Relaxed structures: Mg5Si3

In Mg5Si3, one Mg atom in 40 (5-fold site) was replaced by Zn, Ag or Pb. All runs used one cell of 64 atoms, in which the atoms and the lattice relaxed.

Mg5Si3 (I4/mcm), relaxed in PBEsol:
{"group": "I4/mcm", "cell": {"a": 6.741, "c": 13.473}, "sites": [["Mg", "4c", 0, 0, 0], ["Mg", "16l", 0.1752, 0.3248, 0.352], ["Si", "4a", 0, 0, 0.25], ["Si", "8h", 0.1236, 0.3764, 0]]}

Mg5Si3 (I4/mcm), relaxed in r2SCAN:
{"group": "I4/mcm", "cell": {"a": 6.744, "c": 13.595}, "sites": [["Mg", "4c", 0, 0, 0], ["Mg", "16l", 0.1784, 0.3216, 0.3539], ["Si", "4a", 0, 0, 0.25], ["Si", "8h", 0.1228, 0.3772, 0]]}

Mg5Si3 (I4/mcm), relaxed in HSE06:
{"group": "I4/mcm", "cell": {"a": 6.737, "c": 13.717}, "sites": [["Mg", "4c", 0, 0, 0], ["Mg", "16l", 0.181, 0.319, 0.3547], ["Si", "4a", 0, 0, 0.25], ["Si", "8h", 0.1229, 0.3771, 0]]}

Zn substituting for Mg (5-fold site) in Mg5Si3 (I4/mcm), 1 in 40, relaxed in PBEsol (doubtful: the result may have an error that comes from the set-up or the analysis):
64
Lattice="6.717 -6.77 -0.0475 -6.7049 -6.7578 0.0128 6.7699 -0.04 -13.4831" pbc="T T T"
Si 9.282 -7.663 -13.508
Si 10.964 -5.992 -13.509
Si 6.09 -9.35 -13.379
Mg 3.483 -10.179 -13.252
Mg 3.38 -3.419 -13.204
Mg 5.726 -11.416 -11.526
Zn 7.898 -8.573 -11.523
Mg 4.675 -7.899 -11.504
Mg 2.178 -5.709 -11.5
Mg 8.912 -5.653 -11.519
Mg 5.65 -4.627 -11.493
Mg 7.883 -2.175 -11.514
Mg 4.675 -1.152 -11.504
Si 3.445 -10.157 -10.278
Si 3.252 -3.348 -10.339
Si 0.054 -6.784 -9.979
Si 6.762 -6.759 -10.026
Mg 4.504 -12.301 -8.793
Mg 5.502 -9.02 -8.757
Mg 2.284 -8.051 -8.754
Mg 8.959 -8.057 -8.836
Mg 4.462 -5.521 -8.781
Mg 7.975 -4.507 -8.794
Mg 5.463 -2.31 -8.782
Mg 1.277 -4.53 -8.738
Mg 0.025 -6.792 -7.005
Mg 6.739 -6.785 -7.029
Si 5.915 -11.01 -6.795
Si 0.844 -9.34 -6.775
Si 7.575 -9.333 -6.807
Si 4.206 -7.617 -6.78
Si 9.269 -5.958 -6.806
Si 5.886 -4.254 -6.786
Si 4.203 -0.872 -6.783
Si 2.548 -5.94 -6.744
Mg 3.382 -10.167 -6.543
Mg 3.376 -3.403 -6.504
Mg 1.139 -11.431 -4.798
Mg -1.083 -8.907 -4.761
Mg 5.627 -8.925 -4.802
Mg 2.13 -7.909 -4.778
Mg -2.088 -5.663 -4.764
Mg 4.613 -5.667 -4.772
Mg 1.129 -4.658 -4.755
Mg 2.145 -1.144 -4.763
Si 3.375 -10.162 -3.558
Si 3.407 -3.399 -3.488
Si 0.016 -6.786 -3.259
Si 6.733 -6.813 -3.314
Mg -1.184 -11.307 -2.01
Mg 1.264 -9.052 -2.025
Mg 4.467 -8.036 -2.043
Mg -4.434 -5.541 -2.02
Mg 2.265 -5.522 -2.011
Mg -1.228 -4.506 -2.009
Mg 1.269 -2.283 -2.013
Mg -2.174 -8.051 -1.95
Mg 6.724 -6.81 -0.317
Mg 0.02 -6.743 -0.261
Si 0.863 -11.057 -0.091
Si -4.157 -7.608 -0.013
Si -2.503 -5.921 -0.008
Si 0.857 -4.214 -0.029
Si -0.836 -2.562 -0.006

Zn substituting for Mg (5-fold site) in Mg5Si3 (I4/mcm), 1 in 40, relaxed in r2SCAN (doubtful: the result may have an error that comes from the set-up or the analysis):
64
Lattice="6.7186 -6.7812 -0.0673 -6.7065 -6.7687 -0.0032 6.7748 -0.0754 -13.6152" pbc="T T T"
Si 10.963 -6.047 -13.661
Si 5.939 -2.651 -13.619
Si 6.111 -9.407 -13.524
Mg 3.49 -10.226 -13.391
Mg 3.365 -3.458 -13.295
Mg 5.698 -11.521 -11.718
Mg 1.203 -8.964 -11.662
Zn 7.903 -8.479 -11.695
Mg 4.715 -7.957 -11.662
Mg 2.165 -5.735 -11.655
Mg 8.9 -5.648 -11.676
Mg 5.64 -4.684 -11.641
Mg 4.706 -1.212 -11.647
Si 3.459 -10.198 -10.398
Si 3.262 -3.384 -10.427
Si 0.061 -6.813 -10.102
Si 6.776 -6.784 -10.125
Mg 4.527 -12.315 -8.879
Mg 8.948 -8.123 -8.916
Mg 8 -4.547 -8.863
Mg 5.456 -9.028 -8.814
Mg 2.265 -8.102 -8.836
Mg 4.48 -5.534 -8.845
Mg 1.312 -4.589 -8.798
Mg 5.451 -2.316 -8.85
Mg 0.024 -6.823 -7.115
Mg 6.746 -6.815 -7.133
Si 5.918 -11.045 -6.894
Si 0.84 -9.377 -6.863
Si 7.572 -9.378 -6.9
Si 4.198 -7.641 -6.862
Si 9.279 -5.986 -6.879
Si 5.894 -4.278 -6.868
Si 4.2 -0.887 -6.856
Si 2.551 -5.971 -6.809
Mg 3.381 -10.201 -6.594
Mg 3.382 -3.426 -6.549
Mg 1.154 -11.487 -4.896
Mg -1.096 -8.915 -4.852
Mg 5.615 -8.938 -4.897
Mg 2.103 -7.958 -4.866
Mg 4.639 -5.679 -4.861
Mg -2.073 -5.671 -4.849
Mg 1.143 -4.7 -4.837
Mg 2.12 -1.184 -4.846
Si 3.374 -10.191 -3.613
Si 3.423 -3.412 -3.527
Si 6.738 -6.852 -3.38
Si 0.007 -6.806 -3.318
Mg 4.489 -8.088 -2.065
Mg 1.281 -9.064 -2.045
Mg -2.155 -8.099 -1.96
Mg -4.455 -5.535 -2.028
Mg 2.251 -5.509 -2.028
Mg 5.518 -4.594 -2.046
Mg -1.25 -4.525 -2.018
Mg 1.301 -2.279 -2.017
Mg 6.727 -6.833 -0.376
Mg 0.02 -6.754 -0.348
Si 0.847 -11.086 -0.139
Si 2.517 -7.623 -0.061
Si 0.851 -4.217 -0.054
Si -4.149 -7.613 -0.037
Si -2.503 -5.935 -0.018

Ag substituting for Mg (5-fold site) in Mg5Si3 (I4/mcm), 1 in 40, relaxed in PBEsol:
64
Lattice="6.7415 -6.7415 0 -6.739 -6.739 0.0037 6.7439 0.0025 -13.4149" pbc="T T T"
Si 7.582 -10.92 -13.391
Si 5.934 -9.272 -13.391
Si 9.264 -7.59 -13.382
Si 4.213 -5.899 -13.407
Si 10.934 -5.92 -13.392
Mg 6.755 -6.751 -13.253
Mg 3.361 -3.357 -13.253
Mg 5.606 -11.247 -11.417
Mg 4.507 -7.927 -11.423
Mg 11.328 -7.887 -11.422
Mg 2.185 -5.605 -11.423
Mg 8.967 -5.526 -11.422
Mg 5.591 -4.521 -11.404
Mg 7.928 -2.184 -11.436
Ag 7.897 -8.957 -11.308
Si 3.389 -10.1 -10.05
Si 6.751 -6.759 -10.114
Si 0.012 -6.724 -10.05
Si 3.353 -3.362 -10.114
Mg 8.918 -7.935 -8.772
Mg 4.554 -12.299 -8.697
Mg 5.577 -8.925 -8.709
Mg 2.188 -7.924 -8.687
Mg 4.529 -5.583 -8.725
Mg 1.187 -4.535 -8.709
Mg 7.917 -4.547 -8.721
Mg 5.565 -2.195 -8.721
Mg 6.744 -6.742 -6.758
Mg 3.371 -3.369 -6.758
Si 5.928 -10.926 -6.722
Mg 3.373 -10.113 -6.694
Si 0.817 -9.295 -6.722
Si 7.594 -9.26 -6.713
Si 4.208 -7.57 -6.708
Mg 0 -6.739 -6.694
Si 2.542 -5.905 -6.708
Si 9.274 -5.916 -6.73
Si 5.894 -4.218 -6.733
Si 4.196 -0.838 -6.73
Mg 1.174 -11.306 -4.728
Mg -1.194 -8.938 -4.728
Mg 5.579 -8.92 -4.72
Mg 2.185 -7.927 -4.736
Mg -2.188 -5.558 -4.742
Mg 4.555 -5.557 -4.717
Mg 1.192 -4.533 -4.72
Mg 2.201 -1.17 -4.714
Si 3.373 -10.108 -3.404
Si 0.004 -6.739 -3.404
Si 6.737 -6.727 -3.309
Si 3.386 -3.376 -3.309
Mg -1.176 -11.289 -1.969
Mg 1.197 -8.916 -1.975
Mg 4.516 -7.954 -1.968
Mg -2.15 -7.889 -1.974
Mg 2.158 -5.596 -1.968
Mg -4.518 -5.52 -1.974
Mg -1.19 -4.561 -1.979
Mg 1.166 -2.205 -1.991
Si -4.201 -7.572 -0.02
Mg 6.741 -6.735 -0.035
Si 0.83 -4.209 0.002
Mg 3.378 -3.371 -0.035
Si -0.838 -2.54 0.002

Pb substituting for Mg (5-fold site) in Mg5Si3 (I4/mcm), 1 in 40, relaxed in PBEsol:
64
Lattice="6.7643 -6.7643 0 -6.7501 -6.7501 -0.0515 6.7064 -0.0579 -13.4992" pbc="T T T"
Si 10.858 -6.052 -13.488
Mg 10.061 -3.465 -13.475
Mg 6.681 -0.085 -13.475
Mg 5.518 -11.393 -11.6
Mg 4.562 -7.961 -11.565
Mg 2.185 -5.585 -11.565
Mg 8.866 -5.614 -11.496
Mg 5.505 -4.641 -11.526
Mg 7.902 -2.244 -11.514
Mg 4.532 -1.281 -11.496
Pb 7.813 -9.098 -11.35
Si 3.382 -10.144 -10.228
Si 0.003 -6.765 -10.228
Si 6.715 -6.66 -9.994
Si 3.487 -3.431 -9.994
Mg 4.588 -12.323 -8.783
Mg 5.515 -8.97 -8.76
Mg 2.184 -7.962 -8.784
Mg 1.177 -4.631 -8.76
Mg 9.007 -7.903 -8.73
Mg 4.565 -5.581 -8.683
Mg 7.996 -4.528 -8.707
Mg 5.619 -2.15 -8.707
Si 2.555 -12.684 -6.774
Si 0.85 -9.296 -6.768
Si 7.592 -9.319 -6.805
Si -2.537 -7.591 -6.774
Si 4.203 -7.613 -6.755
Mg 6.757 -6.77 -6.835
Si 2.533 -5.944 -6.755
Si -0.842 -4.224 -6.78
Mg 3.377 -3.39 -6.835
Mg 3.384 -10.15 -6.678
Mg -0.003 -6.763 -6.678
Si 5.936 -4.21 -6.709
Mg 1.153 -11.358 -4.787
Mg -1.211 -8.994 -4.787
Mg 5.595 -8.968 -4.779
Mg 2.21 -7.936 -4.753
Mg -2.215 -5.597 -4.768
Mg 4.555 -5.591 -4.777
Mg 1.178 -4.551 -4.779
Mg 2.16 -1.222 -4.778
Si 3.374 -10.162 -3.416
Si -0.016 -6.772 -3.416
Si 6.731 -6.802 -3.378
Si 3.345 -3.415 -3.378
Mg 1.141 -9.005 -2.09
Mg -2.257 -7.967 -2.078
Mg -4.584 -5.64 -2.078
Mg -1.173 -4.555 -2.059
Mg 4.561 -7.952 -2.031
Mg 2.194 -5.586 -2.031
Mg 5.517 -4.63 -2.019
Mg 1.175 -2.207 -2
Mg 3.366 -10.169 -0.193
Mg -0.022 -6.781 -0.193
Si 0.81 -11.014 -0.131
Si -0.868 -9.337 -0.131
Si -4.216 -7.598 -0.067
Si 2.485 -7.661 -0.048
Si -2.546 -5.928 -0.035
Si 0.813 -4.237 -0.019
Si -0.854 -2.57 -0.019

Pb substituting for Mg (5-fold site) in Mg5Si3 (I4/mcm), 1 in 40, relaxed in r2SCAN:
64
Lattice="6.7706 -6.7706 0 -6.7512 -6.7512 -0.068 6.6941 -0.0765 -13.6268" pbc="T T T"
Si 10.832 -6.095 -13.603
Si 7.499 -4.317 -13.641
Mg 10.047 -3.492 -13.608
Si 5.838 -2.657 -13.641
Mg 6.664 -0.108 -13.608
Mg 5.494 -11.433 -11.754
Mg 1.175 -8.981 -11.729
Mg 4.58 -8.011 -11.733
Mg 2.145 -5.576 -11.733
Mg 5.461 -4.695 -11.666
Mg 8.832 -5.603 -11.619
Mg 4.553 -1.324 -11.619
Pb 7.828 -9.099 -11.478
Si 3.378 -10.149 -10.343
Si 0.007 -6.777 -10.343
Si 6.711 -6.657 -10.078
Si 3.499 -3.445 -10.078
Mg 4.605 -12.322 -8.859
Mg 5.493 -8.952 -8.828
Mg 2.157 -7.999 -8.846
Mg 8.994 -7.933 -8.784
Mg 1.204 -4.663 -8.828
Mg 8.029 -4.565 -8.75
Mg 5.591 -2.127 -8.75
Mg 4.603 -5.552 -8.725
Si 5.929 -10.998 -6.869
Si 0.844 -9.312 -6.851
Si 7.59 -9.337 -6.871
Mg 6.759 -6.781 -6.915
Mg 3.375 -3.397 -6.915
Si 2.563 -12.702 -6.839
Si -2.546 -7.593 -6.839
Si 4.197 -7.62 -6.823
Si 2.536 -5.959 -6.823
Si 5.942 -4.214 -6.757
Mg 3.386 -10.162 -6.734
Mg -0.006 -6.77 -6.734
Mg 1.158 -11.391 -4.865
Mg -1.236 -8.997 -4.865
Mg 5.588 -8.965 -4.85
Mg 1.191 -4.568 -4.85
Mg 2.182 -7.974 -4.836
Mg -2.193 -5.578 -4.846
Mg 4.575 -5.581 -4.842
Mg 2.131 -1.254 -4.844
Si 3.375 -10.177 -3.453
Si -0.021 -6.781 -3.453
Si 6.724 -6.814 -3.408
Si 3.342 -3.432 -3.408
Mg 2.146 -12.404 -2.095
Mg 1.151 -9.005 -2.106
Mg -2.248 -8.01 -2.095
Mg -1.186 -4.571 -2.072
Mg 4.592 -7.984 -2.03
Mg 2.172 -5.564 -2.03
Mg 5.496 -4.659 -2.015
Mg 1.182 -2.204 -2.004
Mg 3.367 -10.182 -0.257
Mg -0.026 -6.789 -0.257
Si 0.803 -11.021 -0.152
Si -0.865 -9.353 -0.152
Si 2.482 -7.674 -0.06
Si -4.211 -7.596 -0.105
Si -2.55 -5.935 -0.043

Pb substituting for Mg (5-fold site) in Mg5Si3 (I4/mcm), 1 in 40, relaxed in HSE06:
64
Lattice="6.7628 -6.7628 0 -6.7407 -6.7407 -0.0663 6.6871 -0.0757 -13.7456" pbc="T T T"
Si 4.142 -6.002 -13.776
Si 10.815 -6.092 -13.712
Mg 10.036 -3.487 -13.711
Mg 6.657 -0.108 -13.711
Mg 5.482 -11.425 -11.858
Mg 1.192 -8.952 -11.836
Mg 4.593 -8.006 -11.833
Mg 2.138 -5.551 -11.833
Mg 5.451 -4.693 -11.768
Mg 8.797 -5.578 -11.731
Mg 4.566 -1.347 -11.731
Pb 7.84 -9.067 -11.607
Si 3.382 -10.139 -10.432
Si 0.005 -6.763 -10.432
Si 6.714 -6.653 -10.176
Si 3.491 -3.43 -10.176
Mg 4.623 -12.284 -8.924
Mg 5.487 -8.922 -8.899
Mg 2.154 -7.99 -8.923
Mg 1.222 -4.657 -8.899
Mg 8.957 -7.95 -8.842
Mg 4.62 -5.524 -8.796
Mg 8.026 -4.568 -8.824
Mg 5.576 -2.119 -8.824
Mg 6.752 -6.77 -6.964
Mg 3.374 -3.392 -6.964
Si 2.562 -12.683 -6.904
Si 5.923 -10.984 -6.926
Si 0.851 -9.293 -6.92
Si 7.582 -9.325 -6.921
Si -2.539 -7.582 -6.904
Si 4.197 -7.608 -6.889
Si 2.536 -5.948 -6.889
Mg 3.385 -10.146 -6.814
Mg -0.002 -6.759 -6.814
Si 5.937 -4.207 -6.812
Mg 1.18 -11.394 -4.922
Mg -1.25 -8.964 -4.922
Mg 5.555 -8.935 -4.907
Mg 2.162 -7.982 -4.895
Mg 4.588 -5.556 -4.895
Mg -2.166 -5.547 -4.905
Mg 1.209 -4.589 -4.907
Mg 2.114 -1.267 -4.898
Si 3.37 -10.164 -3.479
Si -0.02 -6.774 -3.479
Si 6.712 -6.811 -3.442
Si 3.334 -3.432 -3.442
Mg 2.124 -12.372 -2.097
Mg 1.165 -8.979 -2.109
Mg -2.228 -8.021 -2.097
Mg -1.212 -4.594 -2.068
Mg 4.609 -7.997 -2.034
Mg 2.147 -5.535 -2.034
Mg 5.466 -4.678 -2.015
Mg 1.199 -2.183 -2.009
Mg 3.365 -10.172 -0.233
Mg -0.027 -6.779 -0.233
Si 0.804 -11.007 -0.148
Si -0.863 -9.34 -0.148
Si 2.474 -7.67 -0.059
Si -4.204 -7.586 -0.106
Si 0.806 -4.235 -0.017
Si -0.853 -2.575 -0.017
